Relaxed surfaces of MoCrAlO6 (P42nm)

Miller indices refer to the conventional cell with roughly a = 4.5 Å, c = 8.7 Å. A slab's termination, or an adsorbate's site, needn't be the most stable one. Unless it was free, the lattice is the bulk crystal's, which may come from another functional.

A (110) slab with OH added as an adsorbate (6 Al, 6 Cr, 1 H, 6 Mo and 37 O atoms, net moment 1 μB), relaxed in r2SCAN+U with the first 15 atoms held:
56
Lattice="6.4101 0 0 0 8.7216 0 0 0 24.8758" pbc="T T F"
O 6.402 0.033 6.004
O 3.193 5.793 6.705
O 3.197 2.844 6.812
Mo 6.401 0.011 7.69
Mo 3.195 4.358 7.741
O 1.198 4.407 7.818
O 5.196 4.407 7.82
O 1.339 1.39 7.904
O 5.052 1.389 7.898
O 1.221 7.198 7.875
O 5.171 7.202 7.887
Cr 6.401 2.911 8.093
Al 6.401 5.812 8.119
Cr 3.196 7.16 8.104
Al 3.195 1.596 8.235
O 3.198 0.038 9.15
O 3.2 3.026 9.283
O 3.191 5.708 9.27
O 6.399 0.006 9.945
O 6.398 5.753 9.897
O 6.404 2.914 9.958
O 1.913 1.415 11.136
O 4.491 1.417 11.142
Al 0.004 1.423 11.209
O 1.905 4.442 11.237
O 4.487 4.448 11.233
Mo 6.397 4.433 11.21
Al 3.192 5.825 11.232
O 1.955 7.298 11.16
O 4.432 7.302 11.169
Cr 0.015 7.447 11.166
Mo 3.213 0.073 11.253
Cr 3.195 2.986 11.25
O 0.007 0.058 12.411
O 6.402 2.91 12.376
O 6.395 5.884 12.411
O 3.19 0.09 13.106
O 3.188 5.78 13.12
O 3.2 2.942 13.173
Al 6.382 5.887 14.223
Cr 6.389 2.974 14.262
O 1.266 1.472 14.446
Al 3.21 1.538 14.4
Cr 3.204 7.299 14.403
O 5.126 1.457 14.453
O 1.186 4.487 14.499
O 5.19 4.485 14.499
O 1.193 7.263 14.497
O 5.185 7.28 14.48
Mo 3.181 4.441 14.611
Mo 0.022 0.064 14.788
O 3.15 0.128 15.616
O 3.199 2.975 15.612
O 3.197 5.838 15.7
H 3.705 0.118 16.4
O 6.354 0.085 16.467

A (110) slab with OH added as an adsorbate (6 Al, 6 Cr, 1 H, 6 Mo and 37 O atoms, net moment 1 μB), relaxed in r2SCAN+U with the first 15 atoms held:
56
Lattice="6.4101 0 0 0 8.7216 0 0 0 24.8758" pbc="T T F"
O 6.402 0.033 6.004
O 3.193 5.793 6.705
O 3.197 2.844 6.812
Mo 6.401 0.011 7.69
Mo 3.195 4.358 7.741
O 1.198 4.407 7.818
O 5.196 4.407 7.82
O 1.339 1.39 7.904
O 5.052 1.389 7.898
O 1.221 7.198 7.875
O 5.171 7.202 7.887
Cr 6.401 2.911 8.093
Al 6.401 5.812 8.119
Cr 3.196 7.16 8.104
Al 3.195 1.596 8.235
O 3.194 0.043 9.161
O 3.199 3.02 9.287
O 3.191 5.705 9.273
O 6.406 0.041 9.881
O 6.405 2.923 9.948
O 6.398 5.761 9.917
Al 6.399 1.412 11.089
O 1.961 7.276 11.133
O 4.44 7.281 11.136
Mo 3.189 0.048 11.216
O 1.907 1.398 11.154
O 4.488 1.387 11.151
Cr 3.202 2.964 11.247
O 1.909 4.422 11.241
O 4.491 4.426 11.237
Mo 6.405 4.423 11.233
Al 3.2 5.8 11.225
Cr 6.399 7.429 11.176
O 6.408 8.7 12.348
O 6.4 2.86 12.354
O 6.397 5.829 12.449
O 3.188 0.038 13.1
O 3.193 5.749 13.123
O 3.207 2.901 13.174
Cr 6.387 2.925 14.241
Al 6.383 5.839 14.248
O 1.254 1.408 14.432
Al 3.213 1.481 14.38
Cr 3.207 7.259 14.4
O 5.14 1.387 14.462
O 1.189 4.436 14.505
O 5.193 4.436 14.513
O 1.189 7.227 14.522
O 5.194 7.251 14.516
Mo 3.18 4.39 14.612
Mo 0.03 0.019 14.875
O 3.134 0.088 15.614
O 3.198 2.918 15.606
O 3.198 5.792 15.697
H 3.638 0.088 16.43
O 6.384 0.059 16.55

A (110) slab with O added as an adsorbate (6 Al, 6 Cr, 6 Mo and 37 O atoms), relaxed in r2SCAN+U with the first 15 atoms held:
55
Lattice="6.4101 0 0 0 8.7216 0 0 0 24.8758" pbc="T T F"
O 6.402 0.033 6.004
O 3.193 5.793 6.705
O 3.197 2.844 6.812
Mo 6.401 0.011 7.69
Mo 3.195 4.358 7.741
O 1.198 4.407 7.818
O 5.196 4.407 7.82
O 1.339 1.39 7.904
O 5.052 1.389 7.898
O 1.221 7.198 7.875
O 5.171 7.202 7.887
Cr 6.401 2.911 8.093
Al 6.401 5.812 8.119
Cr 3.196 7.16 8.104
Al 3.195 1.596 8.235
O 3.197 0.047 9.178
O 3.198 3.018 9.27
O 3.188 5.714 9.266
O 6.405 0.039 9.901
O 6.399 5.739 9.913
O 6.405 2.902 9.957
Al 6.404 1.395 11.114
Cr 6.403 7.327 11.131
Mo 3.199 0.023 11.182
O 1.919 1.4 11.194
O 4.478 1.399 11.189
Cr 3.199 2.994 11.185
O 1.912 4.446 11.215
O 4.485 4.45 11.213
Al 3.194 5.805 11.196
O 1.978 7.281 11.172
O 4.416 7.278 11.17
Mo 6.402 4.384 11.282
O 6.403 2.904 12.394
O 6.402 0.056 12.463
O 6.4 5.793 12.507
O 3.202 3.064 13.092
O 3.193 5.741 13.141
O 3.203 8.716 13.163
Al 3.199 1.598 14.057
O 1.382 1.36 14.245
O 5.017 1.362 14.257
Al 6.405 5.776 14.32
Cr 3.201 7.159 14.327
Mo 6.404 0.037 14.394
Cr 6.403 2.848 14.468
O 1.206 4.404 14.613
O 5.192 4.403 14.612
O 1.202 7.222 14.567
O 5.196 7.218 14.567
Mo 3.198 4.34 14.659
O 3.197 2.797 15.528
O 3.193 5.789 15.696
O 0.003 0.756 16.167
O 0.001 2.113 16.294

A (110) slab with O added as an adsorbate (6 Al, 6 Cr, 6 Mo and 37 O atoms, net moment 2 μB), relaxed in r2SCAN+U with the first 15 atoms held:
55
Lattice="6.4101 0 0 0 8.7216 0 0 0 24.8758" pbc="T T F"
O 6.402 0.033 6.004
O 3.193 5.793 6.705
O 3.197 2.844 6.812
Mo 6.401 0.011 7.69
Mo 3.195 4.358 7.741
O 1.198 4.407 7.818
O 5.196 4.407 7.82
O 1.339 1.39 7.904
O 5.052 1.389 7.898
O 1.221 7.198 7.875
O 5.171 7.202 7.887
Cr 6.401 2.911 8.093
Al 6.401 5.812 8.119
Cr 3.196 7.16 8.104
Al 3.195 1.596 8.235
O 3.196 0.043 9.152
O 3.198 3.02 9.289
O 3.189 5.702 9.274
O 6.407 0.042 9.879
O 6.397 5.754 9.918
O 6.407 2.927 9.95
O 4.49 1.393 11.14
Al 6.403 1.412 11.09
O 1.957 7.278 11.123
O 4.442 7.278 11.122
Mo 3.197 0.047 11.199
O 1.908 1.396 11.15
Mo 6.403 4.421 11.236
Al 3.196 5.806 11.243
Cr 6.404 7.431 11.175
Cr 3.2 2.964 11.252
O 1.91 4.425 11.256
O 4.487 4.43 11.254
O 6.403 8.701 12.345
O 6.401 2.856 12.362
O 6.398 5.83 12.447
O 3.207 0.026 13.07
O 3.189 5.799 13.149
O 3.206 2.894 13.183
Al 6.395 5.826 14.242
Cr 6.394 2.914 14.251
Al 3.206 1.456 14.382
O 1.262 1.388 14.463
O 5.136 1.377 14.496
O 1.194 4.426 14.504
O 5.194 4.428 14.503
O 1.196 7.22 14.506
O 5.194 7.231 14.505
Cr 3.214 7.32 14.456
Mo 3.189 4.383 14.628
Mo 0.015 0.01 14.898
O 3.171 8.681 15.515
O 3.195 2.91 15.609
O 3.199 5.802 15.691
O 0.016 0.014 16.563

A (110) slab with O2H added as an adsorbate (6 Al, 6 Cr, 1 H, 6 Mo and 38 O atoms, net moment 1 μB), relaxed in r2SCAN+U with the first 15 atoms held:
57
Lattice="6.4101 0 0 0 8.7216 0 0 0 24.8758" pbc="T T F"
O 6.402 0.033 6.004
O 3.193 5.793 6.705
O 3.197 2.844 6.812
Mo 6.401 0.011 7.69
Mo 3.195 4.358 7.741
O 1.198 4.407 7.818
O 5.196 4.407 7.82
O 1.339 1.39 7.904
O 5.052 1.389 7.898
O 1.221 7.198 7.875
O 5.171 7.202 7.887
Cr 6.401 2.911 8.093
Al 6.401 5.812 8.119
Cr 3.196 7.16 8.104
Al 3.195 1.596 8.235
O 3.196 0.043 9.164
O 3.198 3.02 9.284
O 3.189 5.705 9.272
O 6.405 0.041 9.882
O 6.404 2.92 9.948
O 6.395 5.766 9.917
Al 6.4 1.413 11.091
O 1.957 7.28 11.14
O 4.435 7.278 11.138
Mo 3.197 0.048 11.223
O 1.905 1.391 11.16
O 4.487 1.392 11.151
Cr 3.196 2.965 11.24
O 1.905 4.422 11.231
O 4.488 4.425 11.232
Mo 6.401 4.422 11.232
Al 3.194 5.799 11.224
Cr 6.402 7.426 11.177
O 6.404 2.862 12.354
O 6.39 8.7 12.351
O 6.399 5.825 12.45
O 3.208 0.039 13.113
O 3.193 5.74 13.118
O 3.195 2.908 13.161
Cr 0.004 2.927 14.243
Al 0.013 5.835 14.251
O 1.254 1.379 14.437
O 5.136 1.416 14.44
Al 3.173 1.507 14.36
Cr 3.183 7.247 14.406
O 1.203 4.434 14.506
O 5.208 4.435 14.511
O 1.199 7.246 14.517
O 5.207 7.223 14.511
Mo 3.213 4.392 14.612
Mo 6.355 0.018 14.853
O 3.263 0.075 15.573
O 3.19 2.915 15.594
O 3.189 5.787 15.699
O 0.038 0.062 16.533
H 1.978 0.088 16.97
O 2.954 0.104 16.964

A (110) slab with O2H added as an adsorbate (6 Al, 6 Cr, 1 H, 6 Mo and 38 O atoms, net moment 1 μB), relaxed in r2SCAN+U with the first 15 atoms held:
57
Lattice="6.4101 0 0 0 8.7216 0 0 0 24.8758" pbc="T T F"
O 6.402 0.033 6.004
O 3.193 5.793 6.705
O 3.197 2.844 6.812
Mo 6.401 0.011 7.69
Mo 3.195 4.358 7.741
O 1.198 4.407 7.818
O 5.196 4.407 7.82
O 1.339 1.39 7.904
O 5.052 1.389 7.898
O 1.221 7.198 7.875
O 5.171 7.202 7.887
Cr 6.401 2.911 8.093
Al 6.401 5.812 8.119
Cr 3.196 7.16 8.104
Al 3.195 1.596 8.235
O 3.197 0.045 9.16
O 3.198 3.018 9.288
O 3.188 5.706 9.266
O 6.404 0.047 9.896
O 6.397 5.739 9.899
O 6.401 2.899 9.961
Mo 3.195 0.027 11.188
O 1.917 1.4 11.18
O 4.48 1.399 11.175
Al 6.398 1.353 11.17
Cr 3.202 2.964 11.233
O 1.915 4.428 11.23
O 4.476 4.436 11.235
Mo 6.403 4.398 11.19
Al 3.19 5.811 11.19
O 1.978 7.281 11.151
O 4.413 7.279 11.159
Cr 6.401 7.371 11.167
O 6.408 2.878 12.378
O 0.01 0.037 12.482
O 6.392 5.761 12.456
O 3.201 0.022 13.133
O 3.166 5.821 13.128
O 3.203 2.947 13.198
Cr 6.371 2.925 14.245
Al 6.369 5.795 14.236
Al 3.279 1.466 14.329
Cr 3.313 7.187 14.316
O 5.136 1.427 14.424
O 1.18 7.179 14.449
O 5.135 7.171 14.425
O 1.319 1.473 14.454
O 1.197 4.419 14.544
O 5.167 4.408 14.519
Mo 0.137 0.046 14.598
Mo 3.159 4.291 14.67
O 3.175 8.682 15.51
O 3.213 5.777 15.643
O 3.213 2.855 15.676
O 6.285 8.679 16.28
H 4.489 8.566 16.851
O 3.513 8.659 16.885

A (110) slab with O2H added as an adsorbate (6 Al, 6 Cr, 1 H, 6 Mo and 38 O atoms, net moment 1 μB), relaxed in r2SCAN+U with the first 15 atoms held:
57
Lattice="6.4101 0 0 0 8.7216 0 0 0 24.8758" pbc="T T F"
O 6.402 0.033 6.004
O 3.193 5.793 6.705
O 3.197 2.844 6.812
Mo 6.401 0.011 7.69
Mo 3.195 4.358 7.741
O 1.198 4.407 7.818
O 5.196 4.407 7.82
O 1.339 1.39 7.904
O 5.052 1.389 7.898
O 1.221 7.198 7.875
O 5.171 7.202 7.887
Cr 6.401 2.911 8.093
Al 6.401 5.812 8.119
Cr 3.196 7.16 8.104
Al 3.195 1.596 8.235
O 3.193 0.043 9.163
O 3.194 3.02 9.285
O 3.187 5.705 9.273
O 0.004 0.041 9.88
O 0.006 2.922 9.948
O 6.407 5.761 9.917
O 4.493 1.391 11.137
Al 6.405 1.412 11.089
O 1.965 7.278 11.147
O 4.443 7.279 11.128
Mo 3.201 0.047 11.217
O 1.912 1.393 11.168
Cr 3.209 2.965 11.241
O 4.494 4.425 11.219
Mo 6.407 4.423 11.235
Al 3.205 5.799 11.223
Cr 6.405 7.428 11.177
O 1.912 4.422 11.251
O 6.399 8.699 12.346
O 6.389 2.862 12.356
O 6.38 5.828 12.452
O 3.233 0.041 13.107
O 3.23 5.742 13.12
O 3.252 2.906 13.165
Cr 6.401 2.921 14.247
Al 6.395 5.84 14.252
O 1.278 1.415 14.378
Al 3.251 1.504 14.36
Cr 3.237 7.252 14.399
O 5.163 1.371 14.54
O 1.203 4.433 14.486
O 5.208 4.436 14.535
O 1.219 7.217 14.475
Mo 3.199 4.394 14.613
O 5.225 7.259 14.577
Mo 0.091 0.016 14.896
O 3.057 0.078 15.589
O 3.194 2.916 15.597
O 3.195 5.79 15.701
O 0.232 0.056 16.562
O 3.801 0.098 16.815
H 3.074 0.001 17.448

A (110) slab (6 Al, 6 Cr, 6 Mo and 36 O atoms), relaxed in r2SCAN+U with the first 15 atoms held:
54
Lattice="6.4101 0 0 0 8.7216 0 0 0 24.8758" pbc="T T F"
O 6.402 0.033 6.004
O 3.193 5.793 6.705
O 3.197 2.844 6.812
Mo 6.401 0.011 7.69
Mo 3.195 4.358 7.741
O 1.198 4.407 7.818
O 5.196 4.407 7.82
O 1.339 1.39 7.904
O 5.052 1.389 7.898
O 1.221 7.198 7.875
O 5.171 7.202 7.887
Cr 6.401 2.911 8.093
Al 6.401 5.812 8.119
Cr 3.196 7.16 8.104
Al 3.195 1.596 8.235
O 3.195 0.045 9.177
O 3.198 3.02 9.273
O 3.19 5.71 9.269
O 6.406 0.04 9.885
O 6.397 5.763 9.922
O 6.405 2.913 9.95
Al 6.401 1.41 11.1
O 1.964 7.282 11.146
O 4.435 7.283 11.148
Mo 3.195 0.042 11.219
O 1.913 1.396 11.174
O 4.482 1.393 11.169
Cr 3.199 2.984 11.201
O 1.909 4.433 11.213
O 4.488 4.435 11.213
Al 3.198 5.802 11.206
Cr 6.402 7.423 11.184
Mo 6.404 4.419 11.253
O 6.404 2.861 12.367
O 6.402 8.694 12.354
O 6.399 5.807 12.469
O 3.199 2.991 13.108
O 3.193 5.748 13.105
O 3.2 0.024 13.158
Al 3.197 1.586 14.181
Cr 6.4 2.845 14.281
Al 6.401 5.809 14.294
Cr 3.197 7.152 14.326
O 1.347 1.402 14.479
O 5.044 1.408 14.494
O 1.204 4.388 14.517
O 5.189 4.387 14.519
Mo 3.194 4.346 14.641
O 1.231 7.163 14.566
O 5.16 7.165 14.559
Mo 6.402 8.69 14.968
O 3.194 2.862 15.591
O 3.195 5.77 15.689
O 6.405 0.041 16.632
